Relaxed surfaces of Ca3SO6 (R-3)

Miller indices refer to the conventional cell with roughly a = 5.5 Å, c = 12.9 Å. A slab's termination, or an adsorbate's site, needn't be the most stable one. Unless it was free, the lattice is the bulk crystal's, which may come from another functional.

A (11-20) slab (12 Ca, 24 O and 4 S atoms), relaxed in r2SCAN:
40
Lattice="5.3402 0 0 -0.2981 7.651 0 0 0 26.0715" pbc="T T F"
O 2.097 7.629 7.869
O 4.13 3.828 8.179
Ca 0.033 7.626 8.541
Ca 2.848 1.761 8.98
Ca 2.632 5.867 9.004
O -0.065 2.117 9.17
S -0.121 3.791 9.237
O 1.462 3.798 9.267
O -0.087 5.489 9.28
O 3.808 0.09 10.405
O 1.415 0.124 10.625
O 4.65 3.745 10.691
O 2.371 5.944 11.427
Ca 2.495 3.798 11.6
Ca 5.222 1.61 11.662
Ca -0.166 5.889 11.692
S 2.399 7.606 11.657
O 2.73 1.639 11.869
O 3.693 7.436 12.721
O 1.324 7.459 12.943
O 0.899 4.018 13.128
O 3.87 4.041 13.351
O 5.132 2.186 14.202
Ca 2.639 2.216 14.41
S 5.164 3.871 14.414
Ca 2.389 5.587 14.379
Ca 0.026 0.027 14.472
O -0.148 5.533 14.645
O 3.211 0.08 15.381
O 1.106 3.701 15.446
O 4.053 3.735 15.667
O 1.059 0.027 16.805
S 2.642 0.034 16.835
O 2.31 5.988 16.791
O 2.586 1.708 16.901
Ca 5.014 2.064 17.092
Ca 4.931 5.609 17.068
Ca 2.19 3.851 17.53
O 3.433 7.649 17.892
O 0.126 3.848 18.203

A (11-26) slab (42 Ca, 84 O and 14 S atoms), relaxed in r2SCAN with the first 52 atoms held:
140
Lattice="9.42 0 0 3.3653 14.0659 0 0 0 26.7008" pbc="T T F"
O 7.254 3.314 11.31
O 4.227 10.347 11.31
O 10.268 6.082 11.598
O 7.24 13.115 11.598
Ca 3.365 1.222 11.658
O 2.856 3.395 11.718
S 1.852 4.739 11.658
Ca 9.758 8.255 11.658
O 9.248 10.428 11.718
S 8.244 11.772 11.658
O 5.869 6.164 12.007
O 12.262 13.197 12.007
O 1.352 0.547 12.347
O 7.745 7.58 12.347
Ca 5.053 3.969 12.423
Ca 11.446 11.002 12.423
Ca 6.472 0.539 12.586
Ca 3.445 7.572 12.586
O 10.173 3.961 12.661
O 7.146 10.994 12.661
O 2.628 5.378 13.002
O 9.021 12.41 13.002
O 8.67 1.113 13.29
O 5.642 8.146 13.29
Ca 8.16 3.286 13.35
O 7.65 5.459 13.41
S 6.646 6.803 13.35
Ca 5.132 10.319 13.35
O 4.623 12.492 13.41
S 3.619 13.835 13.35
O 4.271 1.195 13.699
O 10.664 8.228 13.699
O 6.146 2.611 14.039
O 3.119 9.644 14.039
Ca 9.848 6.033 14.115
Ca 6.82 13.066 14.115
Ca 1.847 2.603 14.278
Ca 8.239 9.636 14.278
O 5.548 6.025 14.353
O 11.94 13.058 14.353
O 1.03 0.408 14.694
O 7.423 7.441 14.694
S 5.048 1.833 15.042
O 4.044 3.177 14.982
Ca 3.534 5.35 15.042
S 11.441 8.866 15.042
O 10.437 10.21 14.982
Ca 9.927 12.383 15.042
O 6.052 0.49 15.102
O 3.025 7.523 15.102
O 9.066 3.258 15.391
O 6.038 10.291 15.391
O 8.288 7.252 7.004
O 1.037 1.067 7.333
O 8.476 11.63 7.504
Ca 8.602 4.851 7.597
Ca 4.541 8.26 7.722
Ca 7.969 1.215 7.829
O 10.581 5.191 7.832
O 3.927 6.26 8.044
Ca 10.426 10.972 8.04
O 10.754 13.233 7.959
Ca 6.628 11.11 8.208
O 6.068 13.522 8.181
S 7.966 7.677 8.357
O 6.874 8.69 8.364
S 1.758 0.553 8.496
O 5.893 1.821 8.602
O 2.656 9.092 8.553
Ca 8.604 13.578 8.64
Ca 2.817 4.072 8.75
O 7.82 3.279 8.953
Ca 1.95 6.91 9.029
O 4.618 10.39 8.976
O 7.433 6.473 9.101
O 9.123 8.194 9.114
O 2.494 1.636 9.199
O 0.757 0.028 9.487
O 5.561 3.889 9.771
S 6.463 2.568 9.919
Ca 5.056 6.024 9.869
S 3.428 9.705 9.931
O 11.913 11.015 9.922
Ca 11.39 13.134 10.022
O 4.457 8.284 10.062
O 7.563 1.238 10.19
O 7.317 11.146 10.343
O 1.046 4.122 10.366
O 2.959 5.528 10.662
O 9.308 12.547 10.653
Ca 9.532 2.125 10.921
O 2.364 8.896 10.942
O 5.406 1.867 10.976
Ca 8.202 5.302 11.013
Ca 6.426 9.136 10.957
Ca 5.108 12.432 10.998
Ca 8.117 1.27 15.687
O 1.494 4.705 15.724
Ca 5.157 8.206 15.702
Ca 3.839 11.502 15.744
Ca 6.787 4.447 15.78
O 7.901 11.742 15.758
O 3.941 1.044 16.039
O 10.377 8.091 16.048
O 5.853 2.45 16.335
O 2.948 9.492 16.358
O 8.756 5.334 16.511
O 5.808 12.354 16.639
Ca 8.294 7.504 16.679
Ca 1.844 0.548 16.832
S 9.857 4.004 16.782
O 7.772 9.622 16.779
S 6.837 10.933 16.77
O 1.339 2.684 16.93
O 6.142 6.545 17.214
O 4.406 4.937 17.501
O 8.888 0.1 17.6
O 10.563 12.444 17.583
O 8.5 3.292 17.748
O 5.647 10.248 17.725
Ca 8.315 13.729 17.672
Ca 4.082 2.501 17.95
O 10.427 4.751 18.099
Ca 11.08 7.06 18.06
O 7.61 11.546 18.147
S 5.142 6.019 18.205
O 3.39 11.948 18.336
S 11.719 12.961 18.343
O 4.196 7.116 18.521
Ca 3.637 9.528 18.493
O 2.973 0.312 18.656
O 8.931 7.405 18.742
Ca 9.258 9.665 18.661
O 5.739 1.381 18.868
Ca 8.352 5.357 18.872
Ca 5.725 12.378 18.978
Ca 7.717 1.721 19.104
O 11.208 9.008 19.197
O 5.864 5.505 19.368
O 11.394 13.385 19.695

A (10-14) slab (12 Ca, 24 O and 4 S atoms), relaxed in r2SCAN with the first 16 atoms held:
40
Lattice="5.4872 0 0 0 7.6568 0 0 0 25.6404" pbc="T T F"
Ca 0 5.372 11.4
O 3.134 5.714 11.423
O 2.353 1.319 11.55
Ca 2.744 3.517 11.486
S 2.744 7.345 11.486
Ca 0 1.661 11.572
O 4.077 7.625 12.467
O 0.943 3.692 12.794
O 1.801 7.065 12.846
O 4.154 3.133 13.174
Ca 2.744 1.44 14.068
O 0.39 1.781 14.091
S 0 3.413 14.154
O 5.097 5.044 14.218
Ca 2.744 5.385 14.24
Ca 0 7.241 14.154
O 2.236 7.446 7.735
O 4.589 3.318 7.801
Ca 0.217 7.387 8.493
Ca 2.748 1.589 8.767
Ca 2.872 5.759 8.913
S 5.465 3.513 8.997
O 5.239 5.194 8.994
O 0.35 1.888 9.11
O 1.539 3.794 9.277
O 3.746 7.628 10.155
O 4.657 3.423 10.346
O 1.42 7.05 10.52
O 1.324 3.708 15.12
O 3.574 7.334 15.295
O 4.484 3.129 15.485
O 1.204 6.963 16.363
O 2.394 1.212 16.531
O 2.992 5.564 16.647
S 2.766 7.244 16.644
Ca 5.359 4.998 16.728
Ca 5.483 1.512 16.874
Ca 2.526 3.371 17.147
O 3.642 7.439 17.839
O 0.508 3.312 17.905

A (02-27) slab (24 Ca, 48 O and 8 S atoms), relaxed in r2SCAN with the first 29 atoms held:
80
Lattice="5.4872 0 0 2.7436 14.0311 0 0 0 26.7087" pbc="T T F"
Ca 5.487 7.903 11.305
O 4.077 9.626 11.464
Ca 2.744 2.108 11.587
O 5.097 2.024 11.919
O 1.801 9.092 11.878
S 2.744 10.472 12.033
O 3.134 4.889 12.148
O 3.687 11.852 12.189
Ca 5.487 4.804 12.479
O 6.898 11.317 12.603
Ca 5.487 13.041 12.761
O 1.333 0.733 12.92
Ca 2.744 7.246 13.043
O 4.544 0.199 13.334
O 5.097 7.162 13.375
S 5.487 1.579 13.489
O 0.943 2.958 13.645
O 3.134 10.027 13.604
Ca 5.487 9.942 13.935
O 4.154 2.424 14.059
Ca 2.744 4.148 14.217
O 1.333 5.871 14.376
Ca 2.744 12.384 14.499
O 4.544 5.337 14.79
O 5.097 12.3 14.831
S 5.487 6.717 14.945
O 0.39 1.133 15.06
O 6.43 8.096 15.101
Ca 2.744 1.049 15.391
O 6.299 9.944 7.144
O 5.309 7.688 7.367
O 5.857 3.65 7.849
S 5.427 9.042 7.887
Ca 2.484 3.432 8.143
O 4.065 9.646 8.102
Ca 2.618 11.563 8.243
O 3.432 1.062 8.471
O 6.42 12.817 8.682
Ca 5.545 5.55 8.835
O 2.451 5.658 8.936
O 4.22 12.961 9.109
S 5.445 13.977 9.246
O 6.009 8.942 9.292
Ca 5.35 2.481 9.581
O 1.576 1.088 9.779
Ca 2.738 8.273 9.806
O 3.866 4.088 10.02
O 2.368 10.906 10.396
Ca 5.526 11.147 10.411
O 1.544 4.069 10.512
S 2.749 5.223 10.544
O 4.008 6.461 10.553
O 6.009 13.839 10.705
O 1.636 6.407 11.018
Ca 2.825 13.732 11.18
O 4.158 7.55 15.486
Ca 2.722 9.251 15.74
O 6.83 11.036 15.78
Ca 5.435 3.638 15.995
O 4.548 10.468 16.128
O 2.231 3.26 16.184
S 5.455 11.833 16.396
O 5.915 6.211 16.509
O 6.417 13.241 16.548
O 4.115 12.69 16.903
O 4.113 2.181 17.314
Ca 5.548 0.428 17.457
Ca 3.009 6.713 17.462
S 2.776 3.043 17.625
Ca 5.564 8.7 17.571
O 3.784 4.362 17.667
O 2.299 8.878 17.799
O 2.027 1.586 17.867
O 5.767 11.344 17.931
Ca 2.604 11.234 18.116
O 1.783 3.761 18.561
Ca 5.517 5.31 18.761
Ca 5.645 13.486 18.804
O 4.635 7.146 18.851
O 7.762 13.216 19.144

A (2-1-16) slab (21 Ca, 42 O and 7 S atoms), relaxed in r2SCAN with the first 28 atoms held:
70
Lattice="7.6568 0 0 -3.7245 8.6524 0 0 0 27.4933" pbc="T T F"
S 0.52 6.724 11.416
Ca 4.348 6.724 11.416
O 0.24 1.981 11.523
O -1.111 6.372 11.596
O 0.24 8.294 11.937
Ca 2.492 4.087 12.18
Ca -1.453 4.14 12.343
O -2.925 8.586 12.586
O 2.151 1.856 12.927
O 0.8 6.246 13
S 0.52 1.504 13.108
Ca 4.348 1.504 13.108
O 4.172 5.414 13.215
O 6.545 1.152 13.288
O 0.24 3.074 13.629
Ca -1.232 7.52 13.872
Ca 2.48 7.573 14.035
O 4.732 3.366 14.278
O -1.574 5.288 14.619
O 0.8 1.026 14.692
Ca 0.624 4.936 14.8
S 4.452 4.936 14.8
O 4.172 0.194 14.907
O 2.821 4.585 14.98
O 4.172 6.507 15.321
Ca 6.425 2.3 15.564
Ca 2.48 2.353 15.727
O 1.007 6.798 15.97
O 0.279 0.921 7.552
O 4.262 6.803 7.717
O 0.408 4.996 7.922
Ca 0.467 8.593 7.956
S -3.373 8.232 8.243
O -1.672 8.237 8.221
O 2.567 8.183 8.415
Ca 0.38 3.038 8.612
Ca -1.384 5.873 8.807
O 5.554 3.433 9.001
Ca 2.157 5.856 8.986
O 2.744 3.251 9.417
O 4.276 1.575 9.453
S 4.258 3.194 9.789
O -3.292 8.336 9.817
O 0.286 7.248 9.861
O 4.178 4.847 10.173
Ca 2.322 0.649 10.627
Ca 6.095 0.565 10.614
O 0.793 5.152 10.906
O 4.506 2.869 11.315
O 2.178 7.055 11.308
O 6.07 0.059 16.383
O 4.724 4.446 16.405
O 0.53 3.429 16.453
S 0.693 8.353 16.503
O -0.95 8.027 16.609
Ca -3.122 8.35 16.601
O 4.125 1.275 17.031
Ca 2.755 5.823 17.272
Ca -1.322 5.864 17.387
O -1.032 2.75 17.976
S 0.597 3.183 18
O 2.256 3.479 17.951
O 0.903 7.802 18.068
O 0.912 1.65 18.346
O 4.521 6.903 18.265
Ca 4.448 3.16 18.481
O 0.321 4.429 18.795
Ca 6.208 0.624 18.899
Ca 2.913 0.425 18.962
O 4.498 1.511 19.845

A (0001) slab (18 Ca, 36 O and 6 S atoms), relaxed in r2SCAN with the first 26 atoms held:
60
Lattice="5.4872 0 0 0 9.5041 0 0 0 27.9169" pbc="T T F"
O 4.154 0.319 11.809
O 0.943 0.995 11.809
O 3.134 3.438 11.809
O 1.41 5.071 11.809
O 3.687 5.747 11.809
O 0.39 8.19 11.809
Ca 0 3.168 12.019
Ca 2.744 7.92 12.019
Ca 2.744 1.584 12.99
Ca 0 6.336 12.99
Ca 0 0 13.961
Ca 2.744 4.752 13.961
O 4.544 2.173 14.171
O 1.333 2.849 14.171
O 5.097 4.482 14.171
O 1.801 6.925 14.171
O 4.077 7.601 14.171
O 2.353 9.234 14.171
S 0 3.168 15.14
S 2.744 7.92 15.14
O 0.39 1.854 16.108
O 4.154 3.487 16.108
O 0.943 4.163 16.108
O 3.134 6.606 16.108
O 1.41 8.239 16.108
O 3.687 8.915 16.108
O 0.353 4.788 7.522
O 1.028 7.702 7.578
Ca 2.43 4.28 7.738
Ca 0.479 0.174 7.88
O 1.993 1.953 7.875
Ca 5.462 3.086 8.645
Ca 2.81 7.868 8.644
Ca 0.16 6.252 9.196
O 3.998 4.343 9.819
O 2.385 6.057 9.812
O 4.612 8.495 9.824
O 5.119 1.276 9.858
O 1.697 3.762 9.945
O 1.46 9.18 9.944
Ca 2.696 1.663 9.992
S 2.726 4.76 10.842
S 0.024 9.457 10.844
Ca 2.793 1.564 15.957
Ca 5.462 6.24 16.262
Ca 2.738 4.631 17.354
Ca 0.232 0.29 17.554
O 4.348 5.657 18.248
Ca 3.266 7.625 18.219
O 2.461 0.847 18.266
O 1.395 6.22 18.598
O 4.29 2.202 19.012
O 2.041 3.108 19.009
O 5.402 8.102 19.079
S 2.857 1.877 19.322
Ca 5.443 4.297 19.418
S 0.869 7.124 19.721
O 2.015 7.871 20.21
O 2.638 1.414 20.65
O 0.22 6.276 20.706
